Relaxed structures from a DFT study of a Ga dangling bond (backed by three N) near the interface of SiO2 on GaN(1-100)

They can include metastable forms and reference structures, such as a clean host or a free molecule. Learned potentials proposed many of the starting structures, and made any amorphous part.

A periodic cell (Ga160H7N160O140Si70, charge +1), relaxed in HSE06:
537
Lattice="12.7344 10.3688 0 -12.7344 10.3688 0 -0.7418 0.9081 25.2844" pbc="T T T"
N -1.844 4.698 0.414
N -1.844 15.08 0.425
Ga -1.836 2.726 0.582
N 4.591 4.861 0.624
Ga 1.376 8.048 0.605
N -1.885 9.895 0.647
N 10.852 9.884 0.645
N -11.27 10.038 0.603
N 1.458 10.039 0.606
Ga -1.825 13.096 0.593
N 4.577 15.203 0.628
Ga -1.762 18.314 0.649
Ga 1.406 18.416 0.604
Ga 1.401 2.799 0.684
N -5.021 4.606 0.692
N 1.396 4.751 0.668
Ga -1.807 7.939 0.651
Ga -4.999 8.031 0.689
Ga 1.404 13.168 0.689
N -5.018 14.993 0.711
N 1.398 15.119 0.673
Ga -8.18 8.061 0.801
Ga 4.506 8.076 0.819
N -8.113 10.018 0.822
N 4.615 10.014 0.834
Ga 4.593 13.249 0.794
Ga -8.144 13.257 0.792
N 7.687 9.927 0.885
N -5.039 10.008 0.893
Ga -5.005 13.067 0.917
Ga 7.731 13.068 0.925
Ga 7.724 8.053 1.058
Ga -0.203 0.243 1.5
Ga -3.398 5.368 1.539
Ga -0.257 5.425 1.469
Ga -0.221 10.61 1.501
Ga -0.241 15.792 1.481
N -0.232 2.189 1.565
Ga -6.563 5.431 1.647
Ga 2.964 5.48 1.593
N -3.398 7.317 1.621
N -0.191 7.378 1.589
N -0.222 12.562 1.575
Ga -3.385 15.692 1.558
Ga 2.974 15.851 1.595
N -3.385 17.667 1.609
N -0.178 17.746 1.598
Ga 6.164 5.389 1.677
N -6.573 7.374 1.681
N 2.906 7.423 1.682
N 6.122 7.353 1.713
Ga -3.39 10.587 1.718
Ga 9.368 10.589 1.719
Ga -9.744 10.656 1.689
Ga 2.971 10.658 1.698
N -3.335 12.537 1.716
N 9.393 12.515 1.718
N -9.753 12.611 1.677
N 2.986 12.605 1.681
N 2.924 17.792 1.673
Ga -6.589 10.645 1.83
Ga 6.123 10.647 1.842
N -6.621 12.59 1.823
N 6.121 12.568 1.825
N -0.233 4.786 3.345
Ga -0.227 2.825 3.411
N -3.388 4.774 3.409
N 2.97 4.811 3.43
Ga -0.21 8.008 3.426
N -0.208 9.973 3.375
Ga -0.222 13.19 3.418
N -3.383 15.147 3.425
N -0.226 15.155 3.353
N 2.974 15.181 3.433
Ga -0.189 18.379 3.431
N -0.208 20.342 3.373
Ga -3.367 2.825 3.517
Ga 2.965 2.853 3.501
Ga -9.788 8.027 3.502
Ga -6.575 8.003 3.52
Ga -3.387 7.974 3.462
Ga 2.924 8.026 3.512
Ga 9.373 7.973 3.517
N -3.385 9.934 3.518
N 9.347 9.924 3.513
N -9.769 9.986 3.495
N 2.965 9.983 3.5
Ga -3.365 13.184 3.52
Ga 2.968 13.227 3.503
N -6.584 15.169 3.509
N 6.154 15.17 3.485
Ga 6.127 8.001 3.589
N 6.148 9.946 3.606
N -6.587 9.955 3.601
Ga -6.586 13.213 3.608
Ga 6.151 13.225 3.604
Ga -1.792 5.42 4.343
Ga 1.346 5.427 4.34
Ga 1.358 15.797 4.344
N -1.778 2.18 4.402
N 1.353 2.207 4.372
Ga -4.966 5.424 4.387
Ga 4.536 5.432 4.413
N -8.192 7.39 4.421
N -4.973 7.368 4.416
N -1.783 7.37 4.385
N 1.347 7.379 4.415
N 4.521 7.381 4.438
N 7.762 7.365 4.418
Ga -11.379 10.62 4.372
Ga -1.774 10.591 4.381
Ga 1.348 10.619 4.376
Ga 10.967 10.595 4.382
N -4.96 12.558 4.445
N -1.774 12.551 4.408
N 1.359 12.575 4.377
N 7.774 12.554 4.442
Ga -4.965 15.781 4.404
Ga -1.779 15.777 4.357
Ga 4.55 15.813 4.4
N -1.767 17.732 4.39
N 1.361 17.75 4.414
Ga -8.195 10.616 4.457
Ga -4.966 10.595 4.452
Ga 4.532 10.621 4.464
Ga 7.769 10.601 4.459
N -8.199 12.572 4.454
N 4.541 12.572 4.451
Ga -1.795 2.829 6.234
Ga 1.361 2.834 6.217
N -4.973 4.785 6.225
N -1.799 4.785 6.193
N 1.362 4.79 6.188
N 4.556 4.793 6.243
Ga -1.782 8.007 6.233
N -11.367 9.973 6.209
N -1.785 9.962 6.22
N 1.367 9.973 6.212
N 10.949 9.96 6.216
Ga -1.794 13.194 6.239
Ga 1.364 13.203 6.22
N -4.972 15.153 6.236
N -1.796 15.152 6.202
N 1.366 15.16 6.191
N 4.56 15.164 6.234
Ga -1.773 18.376 6.246
Ga -8.187 8.017 6.267
Ga -4.977 8.009 6.257
Ga 1.364 8.016 6.255
Ga 4.536 8.016 6.286
Ga 7.759 8.008 6.274
N -8.19 9.968 6.27
N -4.976 9.961 6.272
N 4.545 9.966 6.272
N 7.759 9.958 6.271
Ga -8.184 13.206 6.276
Ga -4.968 13.196 6.274
Ga 4.553 13.212 6.273
Ga 7.766 13.201 6.271
Ga 1.375 18.386 6.253
N -0.218 2.19 7.149
Ga -0.22 5.424 7.145
Ga 2.945 5.428 7.143
N -9.787 12.563 7.144
N 2.952 12.563 7.143
Ga 2.953 15.8 7.139
Ga -3.379 5.42 7.152
N -6.586 7.377 7.164
N -3.371 7.371 7.153
N -0.204 7.377 7.201
N 2.945 7.382 7.204
N 6.146 7.375 7.165
Ga -9.787 10.607 7.163
Ga -6.584 10.604 7.162
Ga -3.372 10.602 7.158
Ga -0.208 10.603 7.159
Ga 2.945 10.609 7.165
Ga 6.149 10.607 7.165
Ga 9.364 10.604 7.159
N -6.573 12.563 7.162
N -3.378 12.56 7.181
N -0.214 12.559 7.153
N 6.163 12.563 7.159
N 9.356 12.559 7.176
Ga -6.572 15.791 7.157
Ga -3.375 15.784 7.16
Ga -0.213 15.791 7.151
Ga 6.166 15.795 7.151
N -3.367 17.739 7.154
N -0.196 17.745 7.201
N 2.954 17.753 7.199
Ga -0.206 20.973 7.157
Ga -0.225 2.833 8.979
N -3.382 4.781 8.991
N -0.222 4.79 8.985
N 2.953 4.791 8.97
Ga -6.591 8.013 9.006
Ga -3.364 8.013 8.987
Ga 6.142 8.012 9.011
N -9.779 9.968 8.988
N -6.59 9.963 8.981
N -3.381 9.969 8.986
N -0.205 9.962 8.987
N 2.955 9.967 8.989
N 6.145 9.962 8.98
N 9.353 9.968 8.984
Ga -9.775 13.201 8.971
Ga -6.57 13.205 8.995
Ga -3.391 13.198 9.024
Ga -0.223 13.201 8.982
Ga 2.961 13.203 8.969
Ga 6.165 13.207 8.992
Ga 9.343 13.2 9.019
N -6.565 15.159 8.992
N -3.38 15.15 8.998
N -0.219 15.159 8.99
N 2.955 15.161 8.968
N 6.171 15.16 8.988
Ga -3.362 18.381 8.992
N -0.206 20.331 8.984
Ga -0.183 8.013 9.057
Ga 2.952 8.022 9.064
Ga -0.178 18.382 9.06
Ga 2.957 18.391 9.059
N -1.801 2.197 9.935
N 1.366 2.174 9.857
Ga -4.965 5.403 9.935
Ga -1.806 5.41 9.948
Ga 4.556 5.435 9.877
Ga 1.367 5.451 9.907
N -4.97 7.356 9.857
N -1.783 7.364 9.947
N 7.765 7.355 9.857
Ga -11.357 10.578 9.934
Ga -8.184 10.59 9.907
Ga -4.997 10.62 9.873
Ga -1.789 10.605 9.908
Ga 1.378 10.578 9.936
Ga 4.55 10.591 9.908
Ga 7.737 10.621 9.872
Ga 10.946 10.606 9.907
N 1.37 12.544 9.858
N -8.169 12.551 9.866
N -1.799 12.566 9.938
N 4.566 12.552 9.863
N 7.741 12.577 9.946
Ga -4.966 15.77 9.939
Ga 1.372 15.821 9.909
Ga 4.559 15.806 9.875
N -1.78 17.733 9.949
N -8.184 7.388 9.977
N 4.548 7.386 9.978
N -4.994 12.578 9.951
Ga -1.803 15.778 9.953
N 1.397 7.396 10.077
N 1.401 17.766 10.077
Ga 1.373 2.866 11.637
Ga -4.961 8.031 11.643
Ga 7.773 8.031 11.644
Ga 1.377 13.237 11.638
N 1.36 4.829 11.712
N 4.562 4.797 11.676
N -8.201 9.956 11.724
N -5.013 9.976 11.668
N -1.785 9.95 11.72
N 4.532 9.954 11.723
N 7.721 9.976 11.667
N 10.948 9.95 11.719
Ga -8.179 13.209 11.67
Ga 4.554 13.212 11.666
N 1.363 15.201 11.717
N 4.562 15.169 11.676
Ga -1.794 2.846 11.774
N -4.946 4.773 11.794
N -1.829 4.793 11.798
Ga -8.157 8.022 11.844
Ga -1.777 8.002 11.771
Ga 4.574 8.02 11.847
N -11.351 9.929 11.755
N 1.386 9.929 11.756
Ga -5.021 13.198 11.818
Ga -1.792 13.214 11.778
Ga 7.713 13.199 11.812
N -4.947 15.141 11.797
N -1.827 15.163 11.802
Ga -1.775 18.371 11.774
Ga 1.41 8.01 12.016
Ga 1.412 18.38 12.017
N -9.787 12.591 12.513
N 2.95 12.594 12.515
N -0.168 2.144 12.612
N -6.483 7.329 12.604
N 6.25 7.328 12.604
N -3.413 7.419 12.644
Ga -3.408 10.578 12.588
Ga 9.325 10.578 12.586
N -3.394 12.511 12.637
N -0.163 12.512 12.61
N 9.338 12.511 12.634
Ga 6.148 15.741 12.65
N -3.413 17.789 12.643
Ga -0.214 5.367 12.745
Ga 2.983 5.405 12.652
Ga -6.599 10.542 12.664
Ga -0.202 10.543 12.69
Ga 6.134 10.541 12.662
Ga -9.775 10.612 12.713
Ga 2.961 10.613 12.715
N -6.64 12.504 12.733
N 6.092 12.504 12.72
Ga -6.589 15.741 12.652
Ga 2.986 15.778 12.656
Ga -0.203 20.913 12.689
Ga -3.39 5.439 12.811
Ga -0.212 15.736 12.751
Ga -3.392 15.809 12.81
N -0.243 7.32 12.902
N -0.241 17.691 12.908
N 3.101 7.362 13.102
N 3.104 17.738 13.1
H -3.363 12.78 13.621
H 9.367 12.781 13.617
O 2.881 4.44 14.149
Si 0.037 2.762 14.241
O -0.18 4.341 14.243
Si -6.358 7.961 14.249
Si 6.373 7.961 14.25
Si -3.516 8.178 14.25
O -6.634 9.53 14.181
O 6.094 9.529 14.179
O -3.575 9.77 14.182
O 9.159 9.771 14.18
H -9.855 10.272 14.194
H 2.887 10.275 14.196
Si 0.04 13.126 14.242
Si -9.845 13.225 14.155
Si 2.895 13.228 14.158
O -0.185 14.705 14.247
O -6.753 14.771 14.177
O 2.885 14.812 14.153
O 5.99 14.768 14.175
Si -3.518 18.548 14.249
O -0.225 9.609 14.26
Si -6.985 13.204 14.339
Si 5.756 13.2 14.327
O -0.232 19.984 14.261
Si -0.585 8.074 14.508
Si -0.587 18.448 14.513
O -3.259 5.042 14.589
O -3.273 15.426 14.589
O 1.505 2.293 14.773
O -8.471 12.712 14.811
O 1.509 12.665 14.776
O 4.272 12.717 14.811
O -7.522 7.074 14.935
O 5.212 7.071 14.936
Si 3.636 7.472 14.884
O -4.903 7.596 14.882
O 7.829 7.6 14.883
O -2.128 7.755 14.931
Si 3.64 17.859 14.882
O -2.131 18.125 14.932
O -1.081 1.947 15.068
O -1.08 12.296 15.052
O 6.661 12.518 15.441
O -6.099 12.544 15.482
O -9.027 8.923 15.679
O 3.692 8.906 15.678
O 2.856 6.441 15.845
O 0.161 7.385 15.753
O 2.848 16.832 15.837
O 0.157 17.769 15.764
Si -3.369 4.728 16.161
Si -3.381 15.098 16.157
O -4.825 4.134 16.492
O -4.848 14.541 16.503
Si -1.347 2.331 16.61
O -2.326 3.581 16.617
Si -1.377 12.677 16.588
O -2.373 13.911 16.578
Si 7.279 13.076 16.819
Si -5.475 13.116 16.852
O 8.267 11.862 17.131
O -4.496 11.896 17.169
O 0.06 2.747 17.274
O -3.15 5.897 17.252
Si -8.829 9.176 17.285
Si 3.895 9.159 17.282
O 0.015 13.118 17.262
O -3.109 16.245 17.261
Si 0.093 7.587 17.371
O -1.967 11.419 17.404
O 10.798 11.439 17.424
Si 0.1 17.97 17.383
Si 2.781 6.415 17.475
Si 2.791 16.8 17.467
O 0.398 9.161 17.576
O -9.939 10.3 17.641
O 2.794 10.292 17.638
O 0.399 19.544 17.593
O 1.241 6.589 17.927
O 1.253 16.973 17.931
O -9.094 7.72 17.957
O 3.624 7.709 17.964
O 5.281 9.627 18.003
O -7.45 9.652 18.014
O 6.323 13.333 18.078
O -6.406 13.395 18.127
O 3.425 15.482 18.142
O 3.408 5.101 18.169
O -1.257 7.288 18.181
Si -3.372 11.477 18.203
Si 9.375 11.462 18.19
O -1.245 17.666 18.201
Si -11.286 10 18.485
Si 1.438 9.995 18.469
Si -2.627 6.559 18.622
Si -2.609 16.921 18.631
Si 0.446 2.521 18.824
O 9.048 10.032 18.783
O -3.707 10.056 18.807
Si 0.439 12.887 18.799
O 0.811 11.345 19.039
O -3.792 7.543 19.143
O -11.903 11.351 19.07
O 1.665 13.832 19.095
O -3.792 17.892 19.14
O 1.645 3.482 19.183
O -3.295 12.628 19.34
O 9.407 12.604 19.338
Si 3.111 14.418 19.329
Si 3.11 4.042 19.365
O -8.577 13.196 19.396
O 4.173 13.218 19.392
Si 5.751 12.944 19.523
Si -7.101 9.881 19.607
Si 5.63 9.859 19.594
Si -6.993 12.963 19.556
O 1.838 9.029 19.676
O 1.856 19.39 19.679
O -0.788 2.946 19.752
Si -4.18 8.931 19.841
Si 8.562 8.919 19.826
O -6.68 11.42 19.85
O 6.034 11.399 19.838
O -0.757 13.32 19.773
O -2.312 5.621 19.931
O 6.949 9.006 20.038
O -2.295 15.997 19.952
O -5.793 9.013 20.051
Si -2.137 2.404 20.423
Si -2.112 12.778 20.435
O -8.416 9.602 20.532
O 4.319 9.57 20.525
O 3.178 4.702 20.831
Si -9.803 8.803 20.841
Si 2.914 8.801 20.832
O -6.379 13.816 20.804
O 6.407 13.783 20.752
O 3.111 15.084 20.792
O 3.298 7.256 20.926
O 3.349 17.637 20.936
O -1.822 11.298 20.975
O 10.906 11.296 20.965
O -4.57 5.337 21.171
O 5.519 5.896 21.189
O -3.309 9.124 21.211
O 9.429 9.117 21.199
O -4.559 15.695 21.176
O 5.481 16.178 21.241
Si -2.969 5.091 21.32
Si -2.96 15.456 21.332
O -2.639 3.511 21.48
Si 3.925 5.931 21.515
O -2.613 13.884 21.494
Si 3.882 16.269 21.528
Si -6.044 15.204 21.555
Si 6.697 15.152 21.552
O -0.676 8.996 21.782
Si -2.018 9.924 21.794
O -0.672 19.362 21.778
Si -2.013 20.289 21.779
O -10.669 9.172 22.145
O 2.062 9.179 22.143
O -2.388 5.767 22.71
O -2.426 16.14 22.738
Si 0.583 9.302 22.789
Si 0.588 19.667 22.789
O 3.626 5.838 23.116
O -12.427 10.879 23.124
O 0.309 10.884 23.124
O 3.483 16.161 23.107
O 6.715 15.036 23.181
O -6.061 15.176 23.193
O -2.211 10.422 23.315
O 10.519 10.42 23.3
O -4.522 11.058 23.826
O -10.11 11.273 23.849
O 8.194 10.937 23.852
O 5.416 11.024 23.895
O -7.309 11.087 23.885
O 2.623 11.265 23.857
O -4.463 6.616 23.953
O -4.462 17.113 24.024
Si -2.857 6.467 24.101
O -7.103 6.817 24.13
Si -2.853 16.86 24.124
Si -5.831 5.859 24.248
O 5.699 7.01 24.248
O 0.561 8.441 24.153
O 0.561 18.808 24.154
Si -2.989 11.407 24.286
Si 9.729 11.378 24.283
Si -11.642 11.664 24.262
Si 1.088 11.664 24.268
Si -5.822 16.32 24.288
O -2.711 2.578 24.365
O 0.774 2.855 24.368
Si 4.092 6.687 24.387
O -2.286 7.918 24.381
O -2.64 12.969 24.368
O 0.793 13.227 24.373
Si 4.04 16.989 24.364
O -2.245 18.299 24.384
O -9.255 8.097 24.526
O 3.47 8.138 24.528
H -5.701 8.744 24.459
Si 6.849 11.501 24.523
Si -5.876 11.558 24.532
Si -8.706 11.68 24.497
Si 4.025 11.66 24.504
O 4.111 13.248 24.549
O -8.663 13.273 24.541
O -5.787 13.135 24.627
O 6.968 13.058 24.671
H 0.683 5.996 24.988
H 0.687 16.365 24.992
